Relaxed surfaces of LiTiW3N16Si8 (P63/mmc)

Miller indices refer to the conventional cell with roughly a = 5.8 Å, c = 20.9 Å. A slab's termination, or an adsorbate's site, needn't be the most stable one. Unless it was free, the lattice is the bulk crystal's, which may come from another functional.

A (11-20) slab (8 Li, 128 N, 64 Si, 8 Ti and 24 W atoms), relaxed in r2SCAN with the first 88 atoms held:
232
Lattice="10.0189 0 0 0 20.9746 0 0 0 26.3282" pbc="T T F"
Li 5.009 0 11.718
N 1.67 1.747 11.718
N 6.655 1.699 11.718
Si 8.349 2.217 11.718
Si 3.328 2.31 11.718
N 3.354 4.008 11.718
N 8.349 3.956 11.718
Ti 1.67 5.244 11.718
W 6.678 5.244 11.718
N 3.354 6.479 11.718
N 8.349 6.532 11.718
Si 3.328 8.178 11.718
Si 8.349 8.27 11.718
N 1.67 8.74 11.718
N 6.655 8.788 11.718
Li 5.009 10.487 11.718
N 3.363 12.186 11.718
N 8.349 12.234 11.718
Si 1.67 12.704 11.718
Si 6.69 12.797 11.718
N 1.67 14.443 11.718
N 6.665 14.496 11.718
W 3.341 15.731 11.718
Ti 8.349 15.731 11.718
N 1.67 17.019 11.718
N 6.665 16.966 11.718
Si 6.69 18.665 11.718
Si 1.67 18.758 11.718
N 8.349 19.228 11.718
N 3.363 19.276 11.718
N 4.186 1.699 13.143
N 4.186 8.788 13.143
N 5.832 12.186 13.143
N 5.832 19.276 13.143
N 9.196 1.699 13.185
Si 0.841 2.31 13.154
Si 5.85 2.31 13.174
N 0.828 4.008 13.177
N 5.837 4.008 13.151
W 4.175 5.244 13.163
W 9.185 5.244 13.165
N 0.828 6.479 13.177
N 5.837 6.479 13.151
Si 0.841 8.178 13.154
Si 5.85 8.178 13.174
N 9.196 8.788 13.185
N 0.823 12.186 13.185
Si 4.169 12.797 13.174
Si 9.178 12.797 13.154
N 4.182 14.496 13.151
N 9.191 14.496 13.177
W 0.834 15.731 13.165
W 5.844 15.731 13.163
N 4.182 16.966 13.151
N 9.191 16.966 13.177
Si 4.169 18.665 13.174
Si 9.178 18.665 13.154
N 0.823 19.276 13.185
Li 0 0 14.61
N 1.646 1.699 14.61
N 6.679 1.747 14.61
Si 3.34 2.217 14.61
Si 8.338 2.31 14.61
N 3.34 3.956 14.61
N 8.364 4.008 14.61
W 1.669 5.244 14.61
Ti 6.679 5.244 14.61
N 3.34 6.532 14.61
N 8.364 6.479 14.61
Si 8.338 8.178 14.61
Si 3.34 8.27 14.61
N 6.679 8.74 14.61
N 1.646 8.788 14.61
Li 0 10.487 14.61
N 3.34 12.234 14.61
N 8.373 12.186 14.61
Si 6.679 12.704 14.61
Si 1.681 12.797 14.61
N 6.679 14.443 14.61
N 1.655 14.496 14.61
Ti 3.34 15.731 14.61
W 8.35 15.731 14.61
N 1.655 16.966 14.61
N 6.679 17.019 14.61
Si 1.681 18.665 14.61
Si 6.679 18.758 14.61
N 3.34 19.228 14.61
N 8.373 19.276 14.61
N 0.886 3.96 7.299
N 0.886 6.527 7.299
N 9.133 14.448 7.299
N 9.133 17.014 7.299
N 9.269 1.549 7.536
W 9.391 5.244 7.484
N 9.269 8.938 7.536
N 0.75 12.036 7.536
W 0.628 15.731 7.484
N 0.75 19.426 7.536
Si 0.655 2.347 7.625
Si 0.655 8.14 7.625
Si 9.364 12.834 7.625
Si 9.364 18.628 7.625
Li 0 0 8.677
N 8.361 3.972 8.721
W 1.774 5.244 8.732
N 8.361 6.515 8.721
Li 0 10.487 8.677
N 1.658 14.46 8.721
W 8.244 15.731 8.732
N 1.658 17.002 8.721
Si 8.258 2.165 8.751
Si 8.258 8.323 8.751
Si 1.761 12.652 8.751
Si 1.761 18.81 8.751
N 1.687 1.699 8.859
N 6.683 1.693 8.865
Si 3.324 2.29 8.943
N 3.333 3.974 8.881
Ti 6.842 5.244 8.86
N 3.333 6.514 8.881
Si 3.324 8.197 8.943
N 1.687 8.788 8.859
N 6.683 8.795 8.865
N 3.336 12.18 8.865
N 8.332 12.186 8.859
Si 6.694 12.778 8.943
N 6.686 14.461 8.881
Ti 3.176 15.731 8.86
N 6.686 17.001 8.881
Si 6.694 18.684 8.943
N 3.336 19.282 8.865
N 8.332 19.276 8.859
Si 5.897 2.259 10.187
N 0.85 4.03 10.189
N 5.83 4.016 10.229
N 0.85 6.457 10.189
N 5.83 6.472 10.229
Si 5.897 8.229 10.187
Si 4.122 12.746 10.187
N 4.189 14.503 10.229
N 9.169 14.518 10.189
N 9.169 16.944 10.189
N 4.189 16.959 10.229
Si 4.122 18.716 10.187
N 4.201 1.709 10.323
N 9.198 1.736 10.291
Si 0.812 2.294 10.309
W 4.201 5.244 10.276
W 9.166 5.244 10.255
Si 0.812 8.193 10.309
N 4.201 8.778 10.323
N 9.198 8.751 10.291
N 0.821 12.223 10.291
N 5.818 12.196 10.323
Si 9.207 12.782 10.309
W 0.853 15.731 10.255
W 5.818 15.731 10.276
Si 9.207 18.68 10.309
N 0.821 19.239 10.291
N 5.818 19.266 10.323
N 4.189 1.736 16.037
N 9.21 1.709 16.005
Si 5.821 2.294 16.019
Si 5.821 8.193 16.019
N 4.189 8.751 16.037
N 9.21 8.778 16.005
N 0.808 12.196 16.005
N 5.83 12.223 16.037
Si 4.198 12.782 16.019
Si 4.198 18.68 16.019
N 5.83 19.239 16.037
N 0.808 19.266 16.005
Si 0.888 2.259 16.141
N 0.82 4.016 16.099
N 5.86 4.03 16.139
W 4.156 5.244 16.073
W 9.211 5.244 16.052
N 0.82 6.472 16.099
N 5.86 6.457 16.139
Si 0.888 8.229 16.141
Si 9.131 12.746 16.141
N 4.159 14.518 16.139
N 9.199 14.503 16.099
W 0.808 15.731 16.052
W 5.862 15.731 16.073
N 4.159 16.944 16.139
N 9.199 16.959 16.099
Si 9.131 18.716 16.141
Si 8.334 2.29 17.385
N 8.343 3.974 17.447
N 8.343 6.514 17.447
Si 8.334 8.197 17.385
Si 1.685 12.778 17.385
N 1.676 14.461 17.447
N 1.676 17.001 17.447
Si 1.685 18.684 17.385
N 1.674 1.693 17.464
N 6.697 1.699 17.469
Ti 1.833 5.244 17.468
N 1.674 8.795 17.464
N 6.697 8.788 17.469
N 3.322 12.186 17.469
N 8.345 12.18 17.464
Ti 8.186 15.731 17.468
N 3.322 19.276 17.469
N 8.345 19.282 17.464
Si 3.249 2.165 17.577
N 3.351 3.972 17.607
W 6.784 5.244 17.596
N 3.351 6.515 17.607
Si 3.249 8.323 17.577
Si 6.77 12.652 17.577
N 6.667 14.46 17.607
W 3.235 15.731 17.596
N 6.667 17.002 17.607
Si 6.77 18.81 17.577
Li 5.009 0 17.651
Li 5.009 10.487 17.651
Si 5.664 2.347 18.703
Si 5.664 8.14 18.703
Si 4.355 12.834 18.703
Si 4.355 18.628 18.703
N 4.259 1.549 18.792
W 4.382 5.244 18.844
N 4.259 8.938 18.792
N 5.76 12.036 18.792
W 5.637 15.731 18.844
N 5.76 19.426 18.792
N 5.895 3.96 19.029
N 5.895 6.527 19.029
N 4.123 14.448 19.029
N 4.123 17.014 19.029
